Relaxed structures: amorphous La41Ti29Ta21Hf9 oxide

A learned potential made each cell by melting and quenching, and DFT then relaxed it at 0 K.

A cell of the glass, with its volume free (Hf3La15O66Ta7Ti10), relaxed in r2SCAN+rVV10:
101
Lattice="11.2516 0 0 0 11.2516 0 0 0 11.2516" pbc="T T T"
La 2.131 2.734 0.063
O 1.187 7.625 0.231
O 7.495 4.601 0.613
O 7.803 1.407 0.664
O 3.952 4.243 0.655
O 3.898 1.348 0.835
O 0.765 4.864 0.768
O 2.297 9.898 1.134
O 7.545 7.261 1.223
O 10.149 8.301 1.2
La 9.613 3.391 1.31
Ta 11.163 6.503 1.345
La 5.871 2.732 1.409
Ti 5.613 7.58 1.432
O 0.327 1.928 1.48
Hf 4.194 10.806 1.555
O 3.611 7.59 1.669
La 8.119 10.759 2.069
O 9.625 5.703 2.203
O 5.815 9.223 2.197
O 5.667 5.994 2.412
O 11.014 10.661 2.387
O 5.859 0.373 2.538
Ta 7.684 5.679 2.546
La 3.349 5.381 2.587
O 1.037 6.78 2.832
O 9.29 1.483 2.935
Ti 11.097 1.095 2.976
O 7.784 3.821 3.024
La 1.573 9.028 3.135
O 4.615 3.13 3.499
O 3.597 10.39 3.518
O 10.521 3.548 3.798
Ti 5.751 10.063 4.037
O 1.27 1.788 4.121
O 7.81 6.505 4.163
O 7.471 10.372 4.333
O 2.098 4.843 4.539
Ti 8.757 2.728 4.558
Ti 0.794 3.496 4.697
O 5.511 8.341 4.779
O 6.968 2.165 4.85
O 2.854 7.6 5.107
O 1.006 10.227 5.09
Ta 5.288 3.156 5.248
La 2.884 0.608 5.365
O 5.438 4.942 5.421
O 11.215 5.999 5.529
O 9.493 1.485 5.576
O 5.076 10.697 5.733
O 8.671 4.166 5.836
O 3.513 2.882 5.986
Ta 1.785 6.283 5.965
Hf 4.177 8.845 6.186
La 6.739 6.61 6.255
O 0.39 3.505 6.437
La 7.578 0.417 6.513
Ti 10.021 5.045 6.573
O 10.174 8.995 6.578
Ti 0.685 9.503 6.727
O 5.748 2.057 7.033
O 2.719 10.017 7.002
O 9.012 6.601 7.207
O 2.574 5.254 7.325
O 1.19 7.623 7.258
O 2.007 1.535 7.507
O 5.079 8.023 7.646
O 7.705 9.389 7.587
Ti 2.551 3.3 7.72
Ta 9.17 8.323 8.033
O 0.401 10.77 7.958
O 8.592 1.917 8.131
La 10.882 1.987 8.337
O 10.306 4.675 8.304
O 6.395 5.356 8.259
Ti 5.404 1.762 8.771
Hf 2.378 11.114 8.775
O 3.943 3.083 8.88
O 4.292 0.299 8.952
O 6.812 0.338 9.073
O 1.413 3.678 9.169
La 0.736 6.126 9.425
O 7.905 7.511 9.508
O 10.3 8.559 9.527
La 6.138 9.309 9.471
La 8.226 4.896 9.573
La 4.737 5.257 9.731
O 2.147 9.384 9.778
O 2.951 6.747 9.89
Ta 8.217 1.377 10.002
O 6.425 2.756 9.982
O 9.687 0.247 10.051
O 1.311 0.867 10.135
O 9.454 2.919 10.305
O 9.984 6.227 10.837
O 5.202 7.376 10.903
Ta 3.067 8.252 11.084
O 4.467 9.712 11.122
La 0.146 10.163 11.089
Ti 8.786 7.942 11.18
O 7.975 9.574 11.194

A cell of the glass, with its volume free (Hf3La14O67Ta8Ti10), relaxed in r2SCAN+rVV10:
102
Lattice="11.2214 0 0 0 11.2214 0 0 0 11.2214" pbc="T T T"
La 4.436 5.817 0.049
O 1.02 2.929 0.183
O 8.577 4.206 0.332
O 6.714 10.257 0.277
O 3.516 1.557 0.392
Ti 5.374 0.259 0.538
Ti 1.297 4.896 0.64
O 3.049 7.717 0.683
O 9.492 10.276 0.775
Ti 1.306 8.226 0.912
O 9.605 1.973 0.977
La 9.312 6.464 1.151
O 4.267 10.013 1.278
O 3.059 4.248 1.42
O 7.78 8.274 1.353
Ta 2.267 2.295 1.599
La 6.959 3.1 1.6
O 0.912 6.346 1.747
O 1.28 0.87 2.241
O 5.55 0.925 2.248
Ta 8.623 9.841 2.34
O 1.095 9.098 2.523
O 0.976 3.705 2.628
O 8.079 0.561 2.669
O 5.351 4.762 2.657
O 7.651 5.714 2.736
O 10.107 5.194 3.032
O 9.583 8.136 3.116
La 10.278 1.54 3.187
O 3.338 2.37 3.323
La 3.125 10.31 3.338
O 6.872 9.684 3.354
Ta 3.877 4.19 3.544
O 3.922 7.997 3.452
O 10.1 10.473 3.569
Ta 0.648 5.346 3.703
La 6.249 7.469 3.709
O 2.696 5.635 3.813
O 8.467 3.158 3.903
Ti 11.082 8.765 3.931
Ta 6.46 0.35 3.989
Ti 8.516 4.942 4.076
O 0.783 7.159 4.396
O 5.952 2.092 4.643
O 4.88 10.86 4.862
Ti 3.09 7.35 4.953
O 1.961 0.388 5.109
O 0.539 4.38 5.287
O 7.778 0.294 5.384
O 4.279 4.11 5.414
O 7.099 5.406 5.393
O 2.483 9.019 5.372
O 9.598 5.84 5.46
O 4.863 7.128 5.638
O 7.666 8.217 5.68
O 11.125 9.419 5.704
La 3.791 1.672 6.037
Ti 1.468 10.393 6.305
La 7.409 2.458 6.411
O 9.919 2.829 6.527
O 2.826 6.174 6.616
Ta 8.122 6.637 6.627
Ti 10.494 4.554 6.719
La 9.049 9.965 6.721
Hf 4.93 5.475 6.92
O 0.244 0.436 7.32
O 5.559 0.986 7.516
O 9.485 7.74 7.552
O 2.747 10.467 7.624
O 6.01 3.827 7.719
O 8.984 5.133 7.716
O 6.58 6.533 7.789
O 8.766 0.798 7.907
La 5.212 9.968 7.915
Ti 10.305 1.681 7.987
O 0.528 4.473 8.026
O 2.896 2.101 8.221
Hf 1.994 5.76 8.384
O 0.882 7.396 8.591
O 4.021 5.309 8.736
O 7.318 9.627 8.915
O 10.303 9.845 9.08
O 9.079 2.986 9.304
Ta 10.432 8.045 9.265
La 4.825 2.48 9.368
La 1.83 0.462 9.476
La 7.482 4.939 9.539
O 10.909 1.506 9.761
O 8.766 7.332 10.03
O 4.979 8.323 9.984
O 4.303 10.909 10.005
La 8.485 0.234 10.311
O 2.127 5.587 10.45
Hf 7.013 8.38 10.613
O 6.501 1.494 10.927
Ta 10.181 3.147 10.859
O 5.743 3.965 10.94
O 1.867 9.662 10.906
O 10.85 4.962 10.994
Ti 3.7 9.28 10.976
O 6.593 6.495 11.1
O 11.032 7.877 11.138

A cell of the glass, with its volume free (Hf3La13O63Ta7Ti10), relaxed in r2SCAN+rVV10:
96
Lattice="10.9477 0 0 0 10.9477 0 0 0 10.9477" pbc="T T T"
O 10.257 4.713 0.222
O 6.367 2.322 0.271
O 10.876 0.513 0.431
La 9.148 2.34 0.549
Hf 9.224 9.361 0.806
O 8.255 0.177 1.229
O 4.892 6.561 1.213
La 2.887 7.834 1.189
O 7.363 8.614 1.186
O 9.593 7.099 1.29
O 1.604 4.469 1.514
O 7.549 5.475 1.493
O 1.96 10.062 1.474
O 4.435 3.763 1.554
Ti 0.197 5.98 1.571
O 5.103 0.505 1.659
Ta 5.587 2.271 2.015
Ti 5.949 7.791 2.038
O 2.044 1.76 2.085
Ti 0.568 0.683 2.295
Ti 2.771 3.383 2.452
O 10.249 9.857 2.522
O 10.165 1.779 2.648
O 4.571 8.749 2.621
O 1.057 7.279 2.675
O 10.371 5.187 3.035
Hf 8.558 6.269 3.032
O 7.111 2.481 3.139
La 3.59 10.764 3.363
O 4.217 2.173 3.48
O 6.831 7.227 3.587
Ti 0.321 9 3.781
La 8.579 0.436 4.03
O 1.077 10.936 3.961
O 2.382 4.019 4.093
O 9.845 7.667 4.153
O 6.563 10.703 4.382
O 8.071 4.976 4.498
O 2.15 8.791 4.534
O 5.414 4.393 4.679
La 1.022 5.784 4.832
Ti 6.849 3.31 4.863
O 8.691 2.61 5.328
O 10.296 9.732 5.299
O 4.845 8.462 5.515
La 6.036 6.405 5.629
O 3.476 0.55 5.71
La 3.757 2.979 5.698
O 3.265 6.271 5.855
Ti 3.164 8.046 5.887
O 5.998 2.149 5.988
O 0.22 3.78 6.116
Ta 9.167 4.3 6.12
O 9.905 6.061 6.144
Ti 9.827 8.028 6.118
La 5.68 10.601 6.401
O 0.737 7.794 6.474
La 1.383 10.762 6.49
O 7.29 4.437 6.73
O 7.855 7.627 6.708
O 7.989 0.21 7.178
O 10.57 1.296 7.387
O 3.167 9.055 7.51
O 2.251 2.227 7.68
O 9.61 8.998 7.737
Ta 0.273 3.047 7.97
O 9.41 3.69 7.978
Ti 9.353 0.028 8.292
La 7.062 2.59 8.256
O 6.024 8.933 8.334
O 4.797 3.494 8.444
O 1.06 4.819 8.625
Ta 7.902 8.065 8.593
O 0.596 10.392 8.734
O 5.067 0.922 8.777
La 0.679 7.493 8.89
Ta 3.556 2.124 9.084
Ta 4.252 8.465 9.096
O 4.113 6.667 9.162
O 9.381 6.894 9.194
O 8.645 1.207 9.499
O 6.964 6.824 9.721
O 8.37 9.574 9.773
O 0.342 2.743 9.88
O 7.622 4.17 9.981
O 2.447 8.801 9.964
O 2.725 0.732 10.131
O 2.973 3.529 10.291
Ti 1.25 4.344 10.445
La 5.287 4.938 10.525
Ta 1.301 10.411 10.523
Hf 8.537 5.743 10.686
La 6.366 10.778 10.739
O 0.001 8.882 10.785
O 4.813 9.01 10.794
O 1.342 6.287 10.88

A cell of the glass, with its volume free (Hf3La15O66Ta7Ti10), relaxed in r2SCAN+rVV10:
101
Lattice="11.1937 0 0 0 11.1937 0 0 0 11.1937" pbc="T T T"
O 8.267 3.157 0.193
O 6.23 4.78 0.481
O 1.067 0.829 0.621
O 4.741 11.096 0.743
La 8.948 0.608 0.822
La 3.361 2.058 0.773
O 9.012 5.467 0.97
O 3.757 5.636 0.952
O 5.218 8.157 1.03
O 7.537 9.706 1.009
Ti 6.467 2.951 1.171
Ta 5.725 9.819 1.643
O 10.193 9.975 1.638
Ta 0.854 10.335 1.687
O 10.259 2.548 1.822
O 1.706 3.818 1.76
O 2.601 9.468 1.994
O 1.496 6.852 2.097
O 7.249 1.476 2.22
Ti 9.186 4.108 2.198
Ti 2.609 5.409 2.29
La 10.295 7.284 2.309
O 5.097 3.085 2.453
La 5.853 6.15 2.472
Ta 0.742 2.482 2.807
O 7.398 4.117 2.76
O 0.548 0.543 3.132
O 10.462 5.048 3.071
O 7.904 7.183 3.058
O 2.668 1.843 3.21
O 3.785 7.14 3.344
O 0.549 9.129 3.402
O 5.673 9.728 3.451
Ta 2.361 8.384 3.741
O 3.292 4.606 3.88
Hf 6.896 2.439 4.039
O 5.163 1.294 4.34
Ti 3.982 2.773 4.272
O 8.95 2.942 4.282
O 0.564 3.047 4.509
O 9.862 7.691 4.703
O 6.135 6.388 4.855
O 2.925 9.77 4.861
Ta 7.918 7.076 5.001
La 9.622 9.939 5.007
O 1.748 7.137 5.057
O 7.732 0.996 5.321
O 5.603 3.617 5.32
La 0.128 5.375 5.313
La 1.781 0.597 5.382
O 8.972 5.468 5.498
O 7.571 8.893 5.485
La 5.687 10.586 5.59
O 10.596 0.831 5.667
O 3.038 2.448 5.788
La 3.906 6.037 5.771
Ta 9.337 2.195 5.967
O 7.827 3.596 6.908
O 10.31 3.582 6.933
O 4.366 8.232 6.879
O 1.916 5.092 7.064
O 7.672 6.62 7.228
O 3.79 11.042 7.15
Ti 5.967 3.644 7.299
Ti 8.782 5.183 7.351
O 9.684 9.814 7.358
O 10.607 6.28 7.63
O 8.878 1.349 7.74
O 4.578 4.785 7.75
Ti 3.298 9.463 7.778
O 6.777 10.413 7.845
O 5.265 2.15 7.862
La 2.727 2.87 8.169
O 0.834 1.455 8.332
O 1.499 9.777 8.287
Ti 0.916 5.571 8.494
La 6.155 7.874 8.493
Ta 8.525 10.86 8.544
La 10.776 8.425 9.025
O 6.641 4.448 9.151
La 10.205 2.675 9.274
O 9.181 4.829 9.258
O 4.206 9.41 9.341
O 0.801 4.045 9.396
La 5.312 0.426 9.469
O 1.456 7.001 9.462
O 8.276 9.002 9.474
Hf 1.212 0.067 9.733
O 4.506 6.771 9.696
O 2.996 0.949 9.845
O 10.228 11.161 9.796
O 7.658 0.466 10.09
Hf 4.878 4.909 10.104
O 3.381 3.687 10.21
O 7.293 6.817 10.534
Ti 7.943 4.906 10.618
O 5.531 2.303 11.019
O 1.089 9.543 11.034
La 3.012 7.897 11.143
Ti 8.197 8.256 11.1
O 9.89 7.813 11.171

A cell of the glass, with its volume free (Hf3La13O63Ta7Ti10), relaxed in r2SCAN+rVV10:
96
Lattice="11.0084 0 0 0 11.0084 0 0 0 11.0084" pbc="T T T"
O 3.447 7.528 0.008
La 5.379 8.936 0.072
O 8.327 0.662 0.196
La 9.159 7.916 0.337
O 10.554 2.28 0.769
O 3.332 2.122 0.881
O 8.1 5.295 0.863
O 5.989 2.896 0.961
O 1.258 9.126 0.965
La 1.717 6.629 1.345
O 5.474 0.329 1.387
Ti 9.602 0.606 1.438
Ti 6.604 6.016 1.38
O 7.012 7.84 1.541
Ti 3.634 3.803 1.644
La 2.679 10.923 1.709
O 4.958 5.241 1.968
O 9.217 9.756 2.041
O 1.966 4.093 2.207
O 10.682 7.591 2.258
O 4.14 9.07 2.297
O 0.312 0.219 2.391
O 8.833 1.636 2.714
Ti 10.903 9.314 2.842
La 6.503 1.627 3.191
La 0.116 2.714 3.173
O 4.296 2.991 3.367
O 7.191 6.084 3.424
O 2.933 6.668 3.44
O 9.77 4.466 3.729
O 1.777 9.319 3.738
La 7.645 8.516 3.778
Ta 3.544 8.346 3.873
O 2.957 0.571 4.002
La 4.992 5.264 4.345
O 6.573 10.473 4.345
O 5.258 7.708 4.484
O 10.071 9.171 4.493
O 7.004 3.737 4.606
Ta 8.344 5.092 4.659
Ti 3.556 2.154 4.832
O 1.777 2.833 4.9
O 8.93 6.989 5.26
Ti 1.972 10.516 5.334
O 0.498 0.515 5.433
O 5.229 1.445 5.389
O 3.681 9.281 5.714
O 4.075 3.737 5.986
O 3.192 6.569 6.247
Ta 10.271 8.116 6.158
Ta 5.99 10.782 6.202
O 10.206 2.695 6.29
O 1.082 8.974 6.278
O 2.733 0.937 6.515
O 5.987 6.26 6.459
Ti 4.961 7.732 6.533
Ta 0.998 2.095 6.59
O 8.59 4.869 6.564
O 6.376 8.944 6.756
O 7.386 0.728 6.892
Ti 3.144 4.899 7.182
O 0.244 6.785 7.181
O 1.817 3.689 7.359
O 9.244 8.946 7.375
O 4.848 0.165 7.688
La 5.692 2.726 7.686
Hf 2.082 7.828 7.731
Ta 9.279 3.515 7.793
O 4.586 4.743 8.33
O 4.294 7.691 8.307
O 1.119 1.433 8.363
La 7.354 6.648 8.401
O 2.194 9.631 8.619
Hf 3.043 0.441 8.667
O 7.617 4.084 8.745
O 10.687 4.221 8.733
O 2.26 5.924 8.659
O 9.182 1.967 8.836
La 8.361 10.738 8.946
Ti 0.125 6.082 9.23
O 3.862 2.208 9.345
O 9.397 6.57 9.389
O 6.469 1.595 9.634
O 0.842 7.801 9.557
O 7.413 8.725 9.833
Hf 4.043 6.042 9.866
Ti 0.964 9.662 10.245
La 1.321 2.937 10.309
O 10.203 9.904 10.267
O 4.214 10.803 10.3
O 1.703 0.357 10.508
O 5.955 6.34 10.513
Ta 5.075 1.519 10.924
La 8.194 3.054 10.893
O 0.438 5.387 10.86
O 3.203 4.644 10.998

A cell of the glass, with its volume free (Hf3La15O66Ta7Ti10), relaxed in r2SCAN+rVV10:
101
Lattice="11.1836 0 0 0 11.1836 0 0 0 11.1836" pbc="T T T"
La 2.609 3.449 0.02
La 1.434 10.696 0.025
Ti 5.784 4.559 0.198
O 4.094 5.314 0.26
O 9.23 11.097 0.346
Ti 0.216 7.12 0.41
O 1.518 5.774 0.508
O 4.096 7.876 0.587
O 3.117 1.215 0.684
O 8.528 2.513 1.078
O 7.825 8.729 1.189
La 8.273 6.299 1.334
Ta 9.674 9.704 1.481
Ta 4.508 0.363 1.676
O 6.052 1.41 1.835
O 3.029 10.015 1.787
O 6.495 4.675 1.897
O 10.369 7.709 1.893
O 10.261 4.839 1.958
O 0.194 10.317 2.056
Ti 4.188 8.533 2.288
O 5.509 9.88 2.339
O 2.005 3.631 2.353
O 5.671 7.509 2.796
Ti 0.573 4.575 2.96
Ti 7.091 8.815 3.02
La 7.586 2.661 3.126
O 8.87 9.824 3.248
O 3.951 0.701 3.542
O 7.981 7.244 3.468
O 1.069 6.192 3.745
La 1.728 10.428 3.887
O 3.354 8.375 3.954
O 9.19 1.408 4.202
O 3.608 5.605 4.222
La 6.008 5.775 4.33
La 10.226 7.547 4.272
O 8.304 4.597 4.433
La 3.059 3.043 4.45
O 0.237 3.657 4.454
O 1.523 1.413 4.568
O 5.565 3.327 4.564
O 6.862 9.669 4.699
Ta 2.435 6.869 5.011
O 10.768 10.873 5.026
Hf 8.588 10.84 5.112
O 1.037 8.313 5.171
Hf 10.868 1.837 5.286
O 6.811 1.172 5.493
La 4.927 10.644 5.493
O 9.161 8.974 5.93
Ti 8.692 4.802 6.143
O 7.332 6.319 6.152
Ta 5.804 2.638 6.348
O 10.006 6.273 6.251
O 2.746 10.012 6.373
O 9.621 3.125 6.535
O 2.036 5.679 6.52
O 3.931 7.312 6.547
O 4.286 1.506 6.577
O 4.354 4.172 6.713
O 9.005 0.423 6.966
O 7.288 3.733 6.981
O 0.469 1.332 7.111
La 0.195 9.95 7.059
Hf 8.494 7.571 7.25
Ti 8.411 2.025 7.615
Ta 3.811 5.714 7.734
O 1.517 8.1 7.935
Ta 3.238 8.979 7.939
O 4.993 9.914 7.88
O 6.55 1.736 8.183
La 0.243 6.068 8.244
O 8.801 5.695 8.282
O 9.837 8.638 8.464
O 7.076 7.601 8.622
O 5.44 5.304 8.68
Ta 0.453 1.94 8.931
O 0.145 3.798 8.932
La 4.344 0.89 9.015
O 2.323 2.037 9.099
O 3.967 7.5 9.148
O 9.257 2.065 9.19
O 2.58 5.393 9.167
Ti 7.139 5.731 9.172
O 11.01 11.113 9.25
O 2.737 10.26 9.251
O 7.768 10.319 9.587
Ti 9.522 10.025 9.696
La 6.001 8.796 10.28
O 7.521 4.292 10.39
O 10.228 6.226 10.594
Ti 3.018 6.751 10.748
La 7.27 1.348 10.809
O 5.11 2.952 10.801
O 1.624 8.064 10.813
O 0.434 1.98 10.914
O 6.584 6.467 10.876
La 9.921 3.718 10.998
O 10.422 8.959 10.974
O 5.261 10.994 11.009
